Relaxed crystal structures

BiCdO2Br (Cmcm), relaxed in r2SCAN:
{"group": "Cmcm", "cell": {"a": 5.687, "b": 12.395, "c": 5.516}, "sites": [["Bi", "4c", 0, 0.0905, 0.25], ["Cd", "4c", 0, 0.4219, 0.25], ["Br", "4c", 0, 0.738, 0.25], ["O", "8e", 0.235, 0, 0]]}

BiCdO2Br (C2/m), relaxed in r2SCAN:
{"group": "C2/m", "cell": {"a": 12.954, "b": 5.712, "c": 5.538, "beta": 100}, "sites": [["Bi", "4i", 0.0869, 0, 0.2825], ["Cd", "4i", 0.4225, 0, 0.2127], ["Br", "4i", 0.7349, 0, 0.197], ["O", "4g", 0, 0.2305, 0], ["O", "4h", 0, 0.2378, 0.5]]}

BiCdO2Cl (P21/m), relaxed in r2SCAN:
{"group": "P2_1/m", "cell": {"a": 7.637, "b": 4.107, "c": 6.76, "beta": 112.45}, "sites": [["Bi", "2e", 0.9303, 0.25, 0.1767], ["Cd", "2e", 0.4332, 0.25, 0.1642], ["O", "2e", 0.1001, 0.25, 0.9744], ["O", "2e", 0.6388, 0.25, -0.0175], ["Cl", "2e", 0.2899, 0.75, 0.4778]]}

CdSbS2Br (C2/m), relaxed in r2SCAN:
{"group": "C2/m", "cell": {"a": 13.067, "b": 3.941, "c": 9.821, "beta": 91.62}, "sites": [["Sb", "4i", 0.2886, 0, 0.1847], ["Cd", "2a", 0, 0, 0], ["Cd", "2c", 0, 0, 0.5], ["S", "4i", 0.0839, 0, 0.7609], ["S", "4i", 0.3548, 0, 0.9505], ["Br", "4i", 0.3662, 0, 0.5741]]}

BiCdO2F (P21/m), relaxed in r2SCAN:
{"group": "P2_1/m", "cell": {"a": 7.582, "b": 4.1, "c": 5.256, "beta": 93.42}, "sites": [["Bi", "2e", 0.8761, 0.25, 0.2139], ["Cd", "2e", 0.393, 0.25, 0.1822], ["O", "2e", 0.0982, 0.25, 0.9621], ["O", "2e", 0.6474, 0.25, -0.0248], ["F", "2e", 0.3303, 0.25, 0.5759]]}

BiCdO2F (P-1), relaxed in r2SCAN:
{"group": "P-1", "cell": {"a": 7.36, "b": 4.238, "c": 5.577, "alpha": 98, "beta": 101.4, "gamma": 91.68}, "sites": [["Bi", "2i", 0.8984, 0.2843, 0.1991], ["Cd", "2i", 0.413, 0.3043, 0.1863], ["O", "2i", 0.0941, 0.2493, 0.9465], ["O", "2i", 0.6425, 0.2216, 0.9544], ["F", "2i", 0.3238, 0.4115, 0.5473]]}

CdSbO2F (Pnma), relaxed in r2SCAN:
{"group": "Pnma", "cell": {"a": 6.016, "b": 8.418, "c": 5.89}, "sites": [["Cd", "4b", 0, 0, 0.5], ["Sb", "4c", 0.0119, 0.25, 0.9513], ["F", "4c", 0.43, 0.25, 0.1991], ["O", "8d", 0.3128, 0.0803, 0.6542]]}

CdSbO2F (P21/m), relaxed in r2SCAN:
{"group": "P2_1/m", "cell": {"a": 5.357, "b": 3.936, "c": 7.479, "beta": 96.9}, "sites": [["Cd", "2e", 0.2106, 0.25, 0.424], ["Sb", "2e", 0.193, 0.25, 0.8891], ["O", "2e", 0.9539, 0.25, 0.0874], ["O", "2e", 0.974, 0.25, 0.6594], ["F", "2e", 0.5965, 0.25, 0.3694]]}

CdSbO2F (P4/nmm), relaxed in r2SCAN:
{"group": "P4/nmm", "origin": 2, "cell": {"a": 3.744, "c": 10.563}, "sites": [["F", "2a", 0.75, 0.25, 0], ["Cd", "2c", 0.25, 0.25, 0.1309], ["O", "4f", 0.75, 0.25, 0.2705], ["Sb", "2c", 0.25, 0.25, 0.6439]]}

CdAsO2F (P4/nmm), relaxed in r2SCAN:
{"group": "P4/nmm", "origin": 2, "cell": {"a": 3.599, "c": 10.228}, "sites": [["F", "2a", 0.75, 0.25, 0], ["Cd", "2c", 0.25, 0.25, 0.1396], ["O", "4f", 0.75, 0.25, 0.2881], ["As", "2c", 0.25, 0.25, 0.6346]]}

CdSbS2Cl (Pnma), relaxed in r2SCAN:
{"group": "Pnma", "cell": {"a": 9.69, "b": 3.923, "c": 12.589}, "sites": [["Cd", "4c", 0.9971, 0.25, 0.2679], ["Sb", "4c", 0.184, 0.75, 0.0347], ["S", "4c", 0.2391, 0.25, 0.1676], ["S", "4c", 0.9484, 0.75, 0.1104], ["Cl", "4c", 0.0689, 0.75, 0.3917]]}
